Relaxed crystal structures

VCu2Bi (I4/mmm), relaxed in r2SCAN+rVV10:
{"group": "I4/mmm", "cell": {"a": 3.503, "c": 22.669}, "sites": [["V", "2a", 0, 0, 0], ["V", "2b", 0, 0, 0.5], ["Cu", "8g", 0, 0.5, 0.0883], ["Bi", "4e", 0, 0, 0.1842]]}

VCu2Bi (I4/mmm), relaxed in r2SCAN+rVV10:
{"group": "I4/mmm", "cell": {"a": 4.864, "c": 5.64}, "sites": [["V", "2a", 0, 0, 0], ["Cu", "4d", 0, 0.5, 0.25], ["Bi", "2b", 0, 0, 0.5]]}

V2Bi (I4/mmm), relaxed in r2SCAN+rVV10:
{"group": "I4/mmm", "cell": {"a": 4.201, "c": 13.072}, "sites": [["V", "4c", 0, 0.5, 0], ["V", "4e", 0, 0, 0.3786], ["Bi", "4e", 0, 0, 0.1528]]}

VCu2Bi (Pmm2), relaxed in r2SCAN+rVV10:
{"group": "Pmm2", "cell": {"a": 4.159, "b": 76.88, "c": 4.247}, "sites": [["V", "1a", 0, 0, 0.5], ["V", "1c", 0.5, 0, 0], ["V", "2h", 0.5, 0.0206, 0.5], ["Bi", "2g", 0, 0.026, 0], ["Bi", "2h", 0.5, 0.059, 0.5], ["V", "2g", 0, 0.0643, 0], ["V", "2g", 0, 0.085, 0.5], ["V", "2h", 0.5, 0.085, 0], ["V", "2g", 0, 0.1056, 0], ["Bi", "2h", 0.5, 0.111, 0.5], ["Bi", "2g", 0, 0.1441, 0.0001], ["V", "2h", 0.5, 0.1493, 0.5001], ["V", "2g", 0, 0.1699, 0.5002], ["V", "2h", 0.5, 0.1699, 0.0001], ["V", "2h", 0.5, 0.1908, 0.5002], ["Bi", "2g", 0, 0.1964, 0.0003], ["Bi", "2h", 0.5, 0.2299, 0.5013], ["Bi", "2g", 0, 0.2461, 0.0038], ["Bi", "2h", 0.5, 0.2805, 1.0318], ["Bi", "2g", 0, 0.297, -0.4631], ["Bi", "2h", 0.5, 0.327, 0.0126], ["Cu", "2g", 0, 0.3508, 0.0976], ["Cu", "2g", 0, 0.333, 0.5807], ["Cu", "2h", 0.5, 0.3508, 0.483], ["Cu", "2g", 0, 0.384, 0.1106], ["Cu", "2h", 0.5, 0.3841, 0.4691], ["Cu", "2g", 0, 0.3671, 0.6054], ["Cu", "2h", 0.5, 0.3675, 0.9733], ["Cu", "2g", 0, 0.4172, 0.1153], ["Cu", "2h", 0.5, 0.4172, 0.4645], ["Cu", "2g", 0, 0.4005, 0.6134], ["Cu", "2h", 0.5, 0.4006, 0.9663], ["Cu", "2g", 0, 0.4503, 0.1168], ["Cu", "2h", 0.5, 0.4503, 0.4633], ["Cu", "2g", 0, 0.4337, 0.6163], ["Cu", "2h", 0.5, 0.4337, 0.9636], ["Cu", "2g", 0, 0.4834, 0.117], ["Cu", "2h", 0.5, 0.4834, 0.4633], ["Cu", "2g", 0, 0.4669, 0.6169], ["Cu", "2h", 0.5, 0.4669, 0.9633], ["Cu", "1b", 0, 0.5, -0.3829], ["Cu", "1d", 0.5, 0.5, -0.0368]]}

VCu2Bi (P-3), relaxed in r2SCAN+rVV10:
{"group": "P-3", "cell": {"a": 4.361, "c": 78.073}, "sites": [["V", "2d", "1/3", "2/3", 0.005], ["V", "2c", 0, 0, 0.0162], ["V", "2d", "1/3", "2/3", 0.9737], ["V", "2d", "1/3", "2/3", 0.0368], ["V", "2c", 0, 0, 0.0477], ["V", "2d", "1/3", "2/3", 0.9427], ["V", "2d", "1/3", "2/3", 0.0681], ["V", "2c", 0, 0, 0.0803], ["V", "2d", "1/3", "2/3", 0.913], ["Bi", "2d", "1/3", "2/3", 0.1048], ["Bi", "2d", "1/3", "2/3", 0.8602], ["Bi", "2c", 0, 0, 0.1615], ["Bi", "2d", "1/3", "2/3", 0.1943], ["Bi", "2d", "1/3", "2/3", 0.784], ["Bi", "2c", 0, 0, 0.2485], ["Bi", "2d", "1/3", "2/3", 0.2705], ["Bi", "2d", "1/3", "2/3", 0.6982], ["Bi", "2c", 0, 0, 0.3243], ["Cu", "6g", 0.664, -0.0015, 0.3552], ["Cu", "2c", 0, 0, 0.3817], ["Cu", "2d", "1/3", "2/3", 0.3814], ["Cu", "2d", "1/3", "2/3", 0.6187], ["Cu", "6g", 0.3343, 0.0004, 0.4077], ["Cu", "6g", 0.667, -0.0002, 0.4341], ["Cu", "2c", 0, 0, 0.4605], ["Cu", "2d", "1/3", "2/3", 0.4605], ["Cu", "2d", "1/3", "2/3", 0.5396], ["Cu", "6g", 0.3335, 0.0002, 0.4868]]}

VCu2Bi (Pm), relaxed in r2SCAN+rVV10:
{"group": "Pm", "cell": {"a": 4.253, "b": 4.158, "c": 76.963, "beta": 91.52}, "sites": [["Bi", "1a", 0, 0, 0], ["V", "1b", 0.5041, 0.5, 0.0064], ["V", "1a", 0.5129, 0, 0.0266], ["V", "1b", 0.013, 0.5, 0.0265], ["V", "1b", 0.5231, 0.5, 0.0473], ["Bi", "1a", 0.0254, 0, 0.0525], ["Bi", "1b", 0.5406, 0.5, 0.0856], ["V", "1a", 0.0431, 0, 0.0911], ["V", "1a", 0.5531, 0, 0.1117], ["V", "1b", 0.0531, 0.5, 0.1117], ["V", "1a", 0.063, 0, 0.1324], ["Bi", "1b", 0.5656, 0.5, 0.1378], ["Bi", "1a", 0.0814, 0, 0.1708], ["V", "1b", 0.584, 0.5, 0.1762], ["V", "1a", 0.5939, 0, 0.1969], ["V", "1b", 0.0939, 0.5, 0.1969], ["V", "1b", 0.6038, 0.5, 0.2176], ["Bi", "1a", 0.1064, 0, 0.223], ["Bi", "1b", 0.6222, 0.5, 0.256], ["V", "1a", 0.1248, 0, 0.2614], ["V", "1a", 0.6348, 0, 0.2821], ["V", "1b", 0.1348, 0.5, 0.2821], ["V", "1a", 0.1447, 0, 0.3027], ["Bi", "1b", 0.6473, 0.5, 0.3082], ["Bi", "1a", 0.1631, 0, 0.3413], ["V", "1b", 0.6656, 0.5, 0.3466], ["V", "1a", 0.6755, 0, 0.3672], ["V", "1b", 0.1755, 0.5, 0.3672], ["V", "1b", 0.6855, 0.5, 0.3881], ["Bi", "1a", 0.1881, 0, 0.3936], ["Bi", "1b", 0.7038, 0.5, 0.4271], ["Bi", "1a", 0.2107, 0, 0.4433], ["Bi", "1b", 0.2221, 0.5, 0.4768], ["Bi", "1a", 0.7285, 0, 0.4934], ["Bi", "1b", 0.7435, 0.5, 0.5267], ["Bi", "1a", 0.2547, 0, 0.543], ["Bi", "1b", 0.3179, 0.5, 0.5768], ["Bi", "1a", 0.8302, 0, 0.5934], ["Bi", "1b", 0.3276, 0.5, 0.6232], ["Cu", "1a", 0.8997, 0, 0.6293], ["Cu", "1a", 0.4252, 0, 0.6471], ["Cu", "1b", 0.807, 0.5, 0.647], ["Cu", "1a", 0.9402, 0, 0.6633], ["Cu", "1b", 0.3054, 0.5, 0.6636], ["Cu", "1a", 0.4533, 0, 0.6802], ["Cu", "1b", 0.8095, 0.5, 0.6802], ["Cu", "1a", 0.9636, 0, 0.6967], ["Cu", "1b", 0.3148, 0.5, 0.6967], ["Cu", "1a", 0.4731, 0, 0.7133], ["Cu", "1b", 0.8212, 0.5, 0.7133], ["Cu", "1a", 0.9818, 0, 0.7298], ["Cu", "1b", 0.3284, 0.5, 0.7298], ["Cu", "1a", 0.4904, 0, 0.7464], ["Cu", "1b", 0.8358, 0.5, 0.7464], ["Cu", "1a", 0.9985, 0, 0.7629], ["Cu", "1b", 0.3434, 0.5, 0.7629], ["Cu", "1a", 0.5065, 0, 0.7794], ["Cu", "1b", 0.8512, 0.5, 0.7795], ["Cu", "1a", 0.0146, 0, 0.7959], ["Cu", "1b", 0.359, 0.5, 0.7959], ["Cu", "1a", 0.5226, 0, 0.8125], ["Cu", "1b", 0.8668, 0.5, 0.8125], ["Cu", "1a", 0.0304, 0, 0.829], ["Cu", "1b", 0.3747, 0.5, 0.829], ["Cu", "1a", 0.5377, 0, 0.8455], ["Cu", "1b", 0.8827, 0.5, 0.8455], ["Cu", "1a", 0.0448, 0, 0.862], ["Cu", "1b", 0.3911, 0.5, 0.862], ["Cu", "1a", 0.5513, 0, 0.8786], ["Cu", "1b", 0.8994, 0.5, 0.8786], ["Cu", "1a", 0.0567, 0, 0.8951], ["Cu", "1b", 0.4091, 0.5, 0.8951], ["Cu", "1a", 0.5606, 0, 0.9118], ["Cu", "1b", 0.9193, 0.5, 0.9117], ["Cu", "1a", 0.0619, 0, 0.9285], ["Cu", "1b", 0.4307, 0.5, 0.9282], ["Cu", "1a", 0.5615, 0, 0.9451], ["Cu", "1b", 0.9489, 0.5, 0.9451], ["Cu", "1a", 0.0555, 0, 0.9626], ["Bi", "1b", 0.4908, 0.5, 0.9681]]}

VBi (Cmcm), relaxed in r2SCAN+rVV10:
{"group": "Cmcm", "cell": {"a": 4.51, "b": 7.017, "c": 5.767}, "sites": [["V", "4a", 0, 0, 0], ["Bi", "4c", 0, 0.3567, 0.25]]}

VCu2Bi (P4/mmm), relaxed in r2SCAN+rVV10:
{"group": "P4/mmm", "cell": {"a": 4.141, "c": 15.388}, "sites": [["V", "2e", 0, 0.5, 0.5], ["V", "2g", 0, 0, 0.3977], ["Cu", "1a", 0, 0, 0], ["Cu", "1c", 0.5, 0.5, 0], ["Cu", "2h", 0.5, 0.5, 0.179], ["Cu", "4i", 0, 0.5, 0.087], ["Bi", "2g", 0, 0, 0.206], ["Bi", "2h", 0.5, 0.5, 0.3662]]}

VCu2Bi (P42/mmc), relaxed in r2SCAN+rVV10:
{"group": "P4_2/mmc", "cell": {"a": 4.941, "c": 5.311}, "sites": [["V", "2e", 0, 0, 0.25], ["Bi", "2c", 0, 0.5, 0], ["Cu", "4k", 0.2411, 0.5, 0.5]]}

VCu2Bi (Pmm2), no spin, relaxed in r2SCAN+rVV10:
{"group": "Pmm2", "cell": {"a": 4.129, "b": 76.375, "c": 4.219}, "sites": [["V", "1a", 0, 0, 0.5], ["V", "1c", 0.5, 0, 0], ["V", "2h", 0.5, 0.0184, 0.5], ["Bi", "2g", 0, 0.0258, 0], ["Bi", "2h", 0.5, 0.0574, 0.5], ["V", "2g", 0, 0.0647, 0.0001], ["V", "2g", 0, 0.0831, 0.5], ["V", "2h", 0.5, 0.0831, 0.0001], ["V", "2g", 0, 0.1015, 0.0001], ["Bi", "2h", 0.5, 0.1089, 0.5001], ["Bi", "2g", 0, 0.1405, 0.0001], ["V", "2h", 0.5, 0.1478, 0.5002], ["V", "2g", 0, 0.1663, 0.5002], ["V", "2h", 0.5, 0.1663, 0.0002], ["V", "2h", 0.5, 0.1851, 0.5005], ["Bi", "2g", 0, 0.1924, 0.0004], ["Bi", "2h", 0.5, 0.2252, 0.5032], ["Bi", "2g", 0, 0.2421, 0.0081], ["Bi", "2h", 0.5, 0.2766, 1.0477], ["Bi", "2g", 0, 0.2936, -0.4465], ["Bi", "2h", 0.5, 0.3241, 0.0421], ["Cu", "2g", 0, 0.3484, 0.1187], ["Cu", "2g", 0, 0.3301, 0.6016], ["Cu", "2h", 0.5, 0.3484, 0.5106], ["Cu", "2g", 0, 0.3823, 0.1328], ["Cu", "2h", 0.5, 0.3823, 0.4972], ["Cu", "2g", 0, 0.3651, 0.6269], ["Cu", "2h", 0.5, 0.3654, 1.0015], ["Cu", "2g", 0, 0.4159, 0.1381], ["Cu", "2h", 0.5, 0.4159, 0.4925], ["Cu", "2g", 0, 0.399, 0.636], ["Cu", "2h", 0.5, 0.3991, 0.9942], ["Cu", "2g", 0, 0.4495, 0.14], ["Cu", "2h", 0.5, 0.4495, 0.4913], ["Cu", "2g", 0, 0.4327, 0.6393], ["Cu", "2h", 0.5, 0.4327, 0.9916], ["Cu", "2g", 0, 0.4832, 0.1405], ["Cu", "2h", 0.5, 0.4832, 0.4912], ["Cu", "2g", 0, 0.4663, 0.6402], ["Cu", "2h", 0.5, 0.4663, 0.9913], ["Cu", "1b", 0, 0.5, -0.3595], ["Cu", "1d", 0.5, 0.5, -0.0089]]}

VCu2Bi (P21/c), relaxed in r2SCAN+rVV10:
{"group": "P2_1/c", "cell": {"a": 53.26, "b": 4.235, "c": 4.945, "beta": 91.05}, "sites": [["V", "4e", 0.0322, 0.25, 0.2408], ["V", "4e", 0.0578, 0.7497, 0.3775], ["V", "4e", 0.0781, 0.25, 0.051], ["V", "4e", 0.1036, 0.7495, 0.1858], ["Cu", "4e", 0.0122, 0.7499, 0.0336], ["Cu", "4e", 0.1233, 0.2484, 0.4015], ["Cu", "4e", 0.1489, 0.7481, 0.4362], ["Cu", "4e", 0.1638, 0.2504, 0.1758], ["Cu", "4e", 0.1907, 0.7501, 0.1902], ["Cu", "4e", 0.2041, 0.2469, 0.439], ["Cu", "4e", 0.2321, 0.7449, 0.4469], ["Cu", "4e", 0.244, 0.25, 0.1982], ["Bi", "4e", 0.2856, 0.5089, 0.4562], ["Bi", "4e", 0.349, 0.0011, 0.969], ["Bi", "4e", 0.4084, 0.497, 0.4807], ["Bi", "4e", 0.4699, -0.0024, 0.9925]]}
